Relaxed structures from a DFT study of Ni at the Σ3 (111)[1-10] symmetric tilt grain boundary in bcc W

They can include metastable forms and reference structures, such as a clean host or a free molecule. Learned potentials proposed many of the starting structures, and made any amorphous part.

A slab (W119), relaxed in r2SCAN with the first 20 atoms held:
119
Lattice="8.9633 0 0 4.4816 7.7624 0 0 0 39.32" pbc="T T F"
W 2.237 1.299 18.134
W 6.719 1.299 18.134
W 4.478 5.181 18.134
W 8.96 5.181 18.134
W 4.478 2.593 18.867
W 8.96 2.593 18.867
W 6.719 6.474 18.867
W 11.2 6.474 18.867
W 4.478 0.006 20.116
W 8.96 0.006 20.116
W 6.719 3.887 20.116
W 11.2 3.887 20.116
W 4.478 2.593 21.348
W 8.96 2.593 21.348
W 6.719 6.474 21.348
W 11.2 6.474 21.348
W 2.237 1.299 22.105
W 6.719 1.299 22.105
W 4.478 5.181 22.105
W 8.96 5.181 22.105
W 6.718 3.885 6.528
W 0.161 0.097 6.6
W 4.313 0.097 6.6
W 2.237 3.697 6.6
W 6.718 1.272 7.203
W 4.456 5.192 7.203
W 8.981 5.192 7.203
W 4.445 2.572 7.87
W 8.992 2.572 7.87
W 6.718 6.514 7.868
W 11.2 6.472 7.9
W 4.472 0.008 9.019
W 8.965 0.008 9.019
W 6.719 3.886 8.981
W 11.2 3.88 9.018
W 6.719 1.306 9.845
W 4.484 5.177 9.845
W 8.953 5.177 9.845
W 2.237 1.299 9.874
W 4.469 2.589 10.784
W 8.968 2.589 10.784
W 6.719 6.485 10.784
W 11.2 6.476 10.796
W 4.488 0.001 11.725
W 8.949 0.001 11.725
W 6.719 3.888 11.711
W 11.2 3.901 11.724
W 2.237 1.3 12.609
W 6.719 1.301 12.636
W 4.479 5.18 12.636
W 8.958 5.18 12.636
W 4.476 2.592 13.525
W 8.962 2.592 13.525
W 6.719 6.477 13.526
W 11.2 6.474 13.539
W 4.474 0.007 14.46
W 8.963 0.007 14.46
W 6.719 3.886 14.458
W 11.2 3.882 14.46
W 2.237 1.299 15.373
W 6.719 1.302 15.367
W 4.48 5.179 15.367
W 8.957 5.179 15.367
W 4.479 2.593 16.258
W 8.959 2.593 16.258
W 6.719 6.473 16.258
W 11.2 6.474 16.259
W 4.479 0.005 17.219
W 8.959 0.005 17.219
W 6.719 3.887 17.219
W 11.2 3.888 17.22
W 4.479 0.006 23.008
W 8.96 0.006 23.008
W 6.72 3.887 23.009
W 11.201 3.887 23.008
W 4.48 2.593 23.97
W 8.961 2.593 23.97
W 6.72 6.474 23.97
W 11.202 6.474 23.971
W 2.239 1.299 24.851
W 6.721 1.299 24.851
W 4.48 5.18 24.851
W 8.962 5.18 24.851
W 4.481 0.004 25.767
W 8.963 0.004 25.767
W 6.722 3.886 25.767
W 11.203 3.885 25.767
W 4.481 2.592 26.68
W 8.963 2.592 26.68
W 6.722 6.473 26.68
W 11.204 6.473 26.68
W 2.241 1.299 27.598
W 6.723 1.299 27.598
W 4.482 5.181 27.598
W 8.964 5.181 27.598
W 4.482 0.005 28.523
W 8.964 0.005 28.523
W 6.723 3.887 28.522
W 11.205 3.887 28.523
W 4.483 2.592 29.454
W 8.964 2.592 29.454
W 6.724 6.474 29.454
W 11.205 6.474 29.454
W 2.242 1.297 30.335
W 6.724 1.297 30.335
W 4.483 5.178 30.335
W 8.965 5.178 30.335
W 0.002 0.004 31.383
W 4.483 0.004 31.383
W 2.243 3.885 31.383
W 6.724 3.885 31.383
W 4.483 2.591 32.097
W 8.965 2.591 32.097
W 6.724 6.472 32.097
W 11.206 6.472 32.097
W 2.243 1.297 32.826
W 6.724 1.297 32.826
W 4.484 5.178 32.826
W 8.965 5.178 32.826
